Relaxed surfaces of AlY2Cr2F15 (R-3c)

Miller indices refer to the conventional cell with roughly a = 5.3 Å, c = 71.1 Å. A slab's termination, or an adsorbate's site, needn't be the most stable one. Unless it was free, the lattice is the bulk crystal's, which may come from another functional.

A (1 0 -1 10) slab with H2O added as an adsorbate (4 Al, 8 Cr, 60 F, 2 H, 1 O and 8 Y atoms), relaxed in r2SCAN with the first 45 atoms held:
83
Lattice="5.2409 0 0 0 27.7413 0 0 0 23.3072" pbc="T T F"
F 1.976 26.365 6.349
F 0.425 12.586 6.392
F 1.884 4.41 6.504
F 0.642 18.305 6.454
F 1.365 22.434 7.331
F 3.349 19.714 7.835
F 4.388 0.109 7.895
F 4.214 2.584 7.939
F 4.412 5.611 7.934
F 3.427 14.079 7.945
F 3.768 16.551 7.946
F 4.327 24.705 7.881
F 3.745 8.193 8.094
F 4.162 10.745 8.1
Y 2.826 26.29 8.119
Y 5.058 18.34 8.239
F 4.074 22.18 8.218
Y 2.743 4.221 8.273
Y 5.151 12.717 8.293
Al 0.091 1.386 8.632
Cr 0.047 7.121 8.567
Cr 2.715 9.751 8.633
F 1.703 11.302 8.603
Al 2.568 15.491 8.648
Cr 2.455 21.221 8.595
Cr 0.265 23.374 8.607
F 1.459 0.271 8.727
F 1.114 8.696 8.672
F 1.12 14.487 8.685
F 1.255 2.701 8.82
F 1.492 16.887 8.825
F 1.578 6.072 8.852
F 0.964 20.091 8.915
F 1.431 24.834 8.918
F 1.52 22.471 9.696
F 4.659 1.35 10.204
F 4.655 6.956 10.234
F 3.203 15.221 10.204
F 3.206 20.826 10.234
F 3.186 9.667 10.404
F 4.675 23.538 10.404
F 3.203 4.114 10.603
F 4.655 12.379 10.573
F 4.659 17.984 10.603
F 3.206 26.25 10.573
F 1.705 0.413 11.24
F 1.503 13.516 11.736
F 1.169 10.858 11.752
F 0.805 25.549 11.8
F 1.271 5.122 11.865
F 1.61 8.217 11.902
F 1.173 19.3 12.024
Al 2.708 4.156 12.243
Al 5.115 18.119 12.229
Cr 4.977 23.999 12.164
Cr 2.38 26.619 12.165
Cr 0.091 12.344 12.303
F 1.28 22.97 12.312
Y 0.135 1.292 12.374
Cr 2.632 9.776 12.353
F 1.128 16.861 12.377
Y 2.644 15.207 12.509
Y 2.487 21.006 12.462
Y 0.088 6.881 12.638
F 4.035 3.009 12.718
F 3.799 11.258 12.741
F 4.378 13.939 12.748
F 1.616 2.876 12.783
F 4.047 8.596 12.82
F 4.077 19.443 12.778
F 4.052 22.525 12.798
F 3.468 25.089 12.784
F 3.772 27.728 12.809
F 3.561 5.487 12.918
F 3.98 16.951 12.921
F 1.243 27.482 13.539
F 1.966 9.868 14.036
O 0.804 12.236 14.149
H 1.325 11.416 14.312
F 1.948 14.562 14.312
F 1.838 20.896 14.327
F 0.86 6.363 14.384
H 1.313 13.045 14.402

A (1 0 -1 10) slab (4 Al, 8 Cr, 60 F and 8 Y atoms), relaxed in r2SCAN with the first 45 atoms held:
80
Lattice="5.2409 0 0 0 27.7413 0 0 0 23.3072" pbc="T T F"
F 1.976 26.365 6.349
F 0.425 12.586 6.392
F 1.884 4.41 6.504
F 0.642 18.305 6.454
F 1.365 22.434 7.331
F 3.349 19.714 7.835
F 4.388 0.109 7.895
F 4.214 2.584 7.939
F 4.412 5.611 7.934
F 3.427 14.079 7.945
F 3.768 16.551 7.946
F 4.327 24.705 7.881
F 3.745 8.193 8.094
F 4.162 10.745 8.1
Y 2.826 26.29 8.119
Y 5.058 18.34 8.239
F 4.074 22.18 8.218
Y 2.743 4.221 8.273
Y 5.151 12.717 8.293
Al 0.091 1.386 8.632
Cr 0.047 7.121 8.567
Cr 2.715 9.751 8.633
F 1.703 11.302 8.603
Al 2.568 15.491 8.648
Cr 2.455 21.221 8.595
Cr 0.265 23.374 8.607
F 1.459 0.271 8.727
F 1.114 8.696 8.672
F 1.12 14.487 8.685
F 1.255 2.701 8.82
F 1.492 16.887 8.825
F 1.578 6.072 8.852
F 0.964 20.091 8.915
F 1.431 24.834 8.918
F 1.52 22.471 9.696
F 4.659 1.35 10.204
F 4.655 6.956 10.234
F 3.203 15.221 10.204
F 3.206 20.826 10.234
F 3.186 9.667 10.404
F 4.675 23.538 10.404
F 3.203 4.114 10.603
F 4.655 12.379 10.573
F 4.659 17.984 10.603
F 3.206 26.25 10.573
F 1.72 0.434 11.24
F 1.273 5.117 11.844
F 1.579 8.229 11.84
F 1.194 10.92 11.812
F 1.459 13.532 11.848
F 0.798 25.582 11.787
F 1.122 19.403 12.002
Al 2.712 4.161 12.244
Al 5.129 18.162 12.219
Cr 4.984 24.024 12.158
Cr 2.383 26.633 12.163
Cr 0.042 12.349 12.266
F 1.202 16.963 12.295
F 1.302 23.017 12.303
Y 0.142 1.302 12.375
Cr 2.624 9.739 12.376
Y 2.496 21.048 12.465
Y 2.639 15.279 12.574
F 4.041 3.018 12.717
Y 0.114 6.866 12.651
F 1.621 2.886 12.794
F 4.027 8.545 12.802
F 3.86 11.212 12.786
F 4.302 13.849 12.82
F 4.035 19.437 12.774
F 4.08 22.543 12.806
F 3.466 25.101 12.784
F 3.782 27.734 12.807
F 3.566 5.498 12.905
F 4.072 16.944 12.945
F 1.251 27.497 13.539
F 1.939 9.744 14.013
F 1.831 14.872 14.327
F 1.833 20.937 14.324
F 0.902 6.289 14.371
